Relaxed structures from a DFT study of a free-standing (011) film of 8 cation layers cut from polar orthorhombic (Pca21) HfO2; polar axis c, with 1 × (O replaced by N on the positive face and H⁺ added on the negative face) per 37 Å² cell

They can include metastable forms, forms that only their symmetry keeps from distorting, and reference structures, such as a clean host or a free molecule. Many lattices were held, and may come from another functional. Learned potentials proposed many of the starting structures, and made any amorphous part.

A film (1 H, 16 Hf, 1 N and 31 O atoms), relaxed in r2SCAN+rVV10:
49
Lattice="5.2247 0 0 0 7.1084 0 0 0 27.3" pbc="T T F"
O 4.081 1.691 6.976
O 1.377 1.786 6.993
O 0.958 5.265 7.224
Hf 0.224 0.099 7.338
Hf 0.023 3.359 7.541
O 3.615 4.497 7.464
Hf 2.745 1.652 8.592
O 3.939 6.929 8.683
Hf 2.446 5.356 8.833
N 1.314 0.128 8.995
O 1.595 3.396 9.147
O 4.415 2.725 9.285
O 3.843 5.11 10.482
Hf 5.039 7.016 10.575
O 3.263 0.993 10.846
O 1.258 5.374 10.79
Hf 0.158 3.575 10.852
O 0.676 1.574 11.401
O 3.976 3.348 12.339
Hf 2.787 5.208 12.352
Hf 2.447 1.725 12.507
O 1.392 3.63 12.617
O 4.561 6.335 12.596
O 1.939 6.865 13.157
O 3.847 1.551 14.103
Hf 5.043 3.398 14.222
Hf 0.164 7.08 14.284
O 1.221 1.831 14.397
O 3.281 4.565 14.384
O 0.665 5.098 14.915
O 3.978 6.851 15.849
Hf 2.768 1.646 15.931
Hf 2.415 5.255 16.052
O 1.375 0.038 16.173
O 4.515 2.825 16.219
O 1.889 3.301 16.715
O 3.812 5.103 17.663
Hf 5.049 6.915 17.663
O 3.309 1.001 17.894
Hf 0.092 3.502 18.041
O 1.217 5.358 17.958
O 0.671 1.504 18.43
Hf 2.703 5.12 19.424
Hf 2.379 1.674 19.487
O 3.854 3.241 19.492
O 4.593 6.245 19.675
O 1.418 3.555 19.775
H 0.057 6.451 20.324
O 2.103 6.928 20.256

A film (1 H, 16 Hf, 1 N and 31 O atoms), relaxed in r2SCAN+rVV10:
49
Lattice="5.2247 0 0 0 7.1084 0 0 0 27.3" pbc="T T F"
O 1.408 1.649 7.015
O 4.113 1.662 6.984
O 1.09 5.301 7.174
Hf 0.203 0.049 7.327
O 3.806 4.611 7.429
Hf 0.14 3.327 7.555
Hf 2.784 1.653 8.64
O 4.022 6.942 8.745
Hf 2.521 5.242 8.785
O 1.347 0.074 8.999
N 1.63 3.384 9.116
O 4.406 2.732 9.26
O 3.877 5.099 10.487
Hf 5.036 6.999 10.642
O 3.242 0.966 10.831
Hf 0.222 3.589 10.794
O 1.281 5.432 10.812
O 0.684 1.559 11.38
O 3.987 3.331 12.316
Hf 2.793 5.195 12.34
Hf 2.46 1.734 12.503
O 1.397 3.625 12.597
O 4.554 6.35 12.599
O 1.949 6.863 13.16
O 3.858 1.547 14.095
Hf 5.044 3.396 14.193
Hf 0.183 7.085 14.289
O 1.234 1.837 14.385
O 3.285 4.555 14.372
O 0.672 5.094 14.899
O 3.985 6.846 15.841
Hf 2.78 1.646 15.924
Hf 2.421 5.25 16.039
O 1.382 0.037 16.164
O 4.524 2.822 16.206
O 1.898 3.298 16.709
O 3.816 5.1 17.653
Hf 5.053 6.911 17.657
O 3.315 0.998 17.885
O 1.222 5.354 17.946
Hf 0.096 3.497 18.028
O 0.676 1.5 18.42
Hf 2.707 5.115 19.413
Hf 2.383 1.672 19.478
O 3.858 3.238 19.481
O 4.597 6.24 19.666
O 1.422 3.553 19.765
O 2.108 6.925 20.244
H 0.06 6.445 20.316

A film (1 H, 16 Hf, 1 N and 31 O atoms), relaxed in r2SCAN+rVV10:
49
Lattice="5.2247 0 0 0 7.1084 0 0 0 27.4" pbc="T T F"
O 4.175 1.716 6.991
O 1.453 1.752 7.143
O 1.026 5.284 7.341
Hf 0.222 0.093 7.415
O 3.669 4.417 7.518
Hf 0.138 3.354 7.625
Hf 2.879 1.626 8.667
N 3.999 6.919 8.757
Hf 2.573 5.337 8.882
O 1.368 0.136 9.089
O 4.491 2.725 9.343
O 1.666 3.383 9.256
O 3.86 5.066 10.586
Hf 5.022 7.002 10.653
O 1.278 5.403 10.845
O 3.271 1.017 10.926
Hf 0.201 3.579 10.927
O 0.696 1.566 11.448
O 4 3.34 12.425
Hf 2.79 5.202 12.432
Hf 2.45 1.724 12.586
O 1.405 3.628 12.691
O 4.546 6.349 12.669
O 1.933 6.863 13.233
O 3.841 1.547 14.19
Hf 5.038 3.393 14.305
Hf 0.161 7.079 14.361
O 1.215 1.829 14.475
O 3.278 4.564 14.464
O 0.663 5.098 14.987
O 3.974 6.847 15.93
Hf 2.762 1.643 16.013
Hf 2.409 5.253 16.131
O 1.369 0.036 16.253
O 4.507 2.824 16.303
O 1.881 3.3 16.793
O 3.805 5.101 17.745
Hf 5.042 6.913 17.744
O 3.301 0.997 17.976
O 1.212 5.357 18.039
Hf 0.085 3.5 18.123
O 0.663 1.502 18.513
Hf 2.695 5.118 19.506
Hf 2.372 1.672 19.57
O 3.846 3.239 19.573
O 4.587 6.238 19.756
O 1.411 3.554 19.857
O 2.099 6.927 20.34
H 0.045 6.451 20.409
